Relaxed structures from a DFT study of the reaction O-SiH2I* + H → O-SiHI* + H2 (hydrogen abstraction by a radical; following O-H* + SiH2I2 → O-SiH2I* + HI; the grafted Si is bonded to one O of the surface) on α-cristobalite SiO2(101) with 4.9 single silanols per nm²

They can include metastable forms, forms that only their symmetry keeps from distorting, and reference structures, such as a clean host or a free molecule. Many lattices were held, and may come from another functional. Learned potentials proposed many of the starting structures, and made any amorphous part.

A slab (16 H, 1 I, 64 O and 33 Si atoms, net moment 1 μB), relaxed in r2SCAN+rVV10 with the first 40 atoms held:
114
Lattice="12.8567 0 0 -2.0524 12.6918 0 0 0 25" pbc="T T F"
H 7.08 2.814 6
H 3.353 5.987 6
H -0.375 9.16 6
H 8.755 12.333 6
H 1.73 0.184 6.474
H 10.859 3.357 6.474
H 7.132 6.53 6.474
H 3.405 9.703 6.474
O 5.86 1.102 7.332
O 2.133 4.275 7.332
O 11.262 7.448 7.332
O 7.535 10.621 7.332
Si 6.589 2.542 7.355
Si 2.862 5.715 7.355
Si -0.866 8.888 7.355
Si 8.264 12.061 7.355
Si 2.254 0.294 7.843
O 9.266 0.518 7.774
Si 11.383 3.467 7.843
O 5.539 3.691 7.774
Si 7.656 6.64 7.843
O 1.812 6.864 7.774
Si 3.929 9.813 7.843
O 10.942 10.037 7.774
O 0 2.816 7.898
O 9.129 5.989 7.898
O 5.402 9.162 7.898
O 1.675 12.335 7.898
Si 5.232 0.017 8.345
O 2.383 1.84 8.29
Si 1.505 3.19 8.345
O 11.512 5.013 8.29
Si 10.634 6.363 8.345
O 7.785 8.186 8.29
Si 6.907 9.536 8.345
O 4.058 11.358 8.29
O 7.806 2.577 8.414
O 4.078 5.75 8.414
O 0.351 8.923 8.414
O 9.48 12.096 8.414
Si 10.775 11.237 8.849
Si 9.11 1.722 8.85
O 10.41 2.678 8.865
Si 5.379 4.892 8.853
O 6.68 5.849 8.865
Si 1.651 8.065 8.854
O 2.954 9.021 8.868
O -0.772 12.186 8.869
O 5.246 0.629 9.844
O 1.536 3.836 9.821
O 10.673 7.019 9.816
O 6.92 10.168 9.829
O 5.194 4.31 10.35
O 10.518 10.66 10.334
O 8.945 1.155 10.353
O 1.455 7.493 10.354
O 0.141 2.123 11.233
O 9.202 5.345 11.193
Si 9.991 6.759 11.247
Si 4.601 0.399 11.305
Si 0.881 3.564 11.264
O 5.453 8.54 11.281
Si 6.265 9.941 11.283
O 1.747 11.682 11.299
O -0.168 4.747 11.603
O 8.968 7.958 11.585
O 5.277 11.175 11.615
O 3.601 1.619 11.651
Si 9.443 1.391 11.878
Si 5.683 4.536 11.879
Si 1.925 7.677 11.895
Si 11.041 10.827 11.855
O -0.35 10.162 11.981
O 10.906 0.766 12.138
O 7.158 3.925 12.123
O 3.4 7.073 12.127
O 9.56 2.957 12.249
O 5.795 6.105 12.236
O 2.019 9.237 12.314
O -1.653 12.382 12.261
O 5.767 0.405 12.431
Si 12.465 1.094 12.377
O 2.044 3.613 12.386
Si 8.701 4.32 12.352
O 11.146 6.756 12.38
Si 4.941 7.468 12.392
O 7.437 9.947 12.397
Si 1.158 10.603 12.35
Si -0.399 5.88 12.74
O 8.377 0.637 12.827
Si 3.366 2.766 12.776
O 4.644 3.756 12.843
O 0.878 6.87 12.831
Si 8.741 9.062 12.751
O 10.021 10.05 12.843
Si 5.084 12.302 12.759
O -0.14 1.774 13.836
O 8.926 5.036 13.802
O 1.27 11.343 13.795
O 5.118 8.095 13.881
H 0.773 1.744 14.161
O 2.988 2.118 14.216
H 9.829 4.982 14.151
O -0.766 5.17 14.16
H 8.686 7.398 14.249
H 6.026 8.193 14.2
O 8.403 8.317 14.157
O 4.985 11.586 14.204
H -0.374 4.308 14.34
H 3.588 1.484 14.633
H 1.054 10.853 14.593
Si 4.112 10.977 15.428
H 5.062 10.339 16.38
I 5.08 0.156 16.655
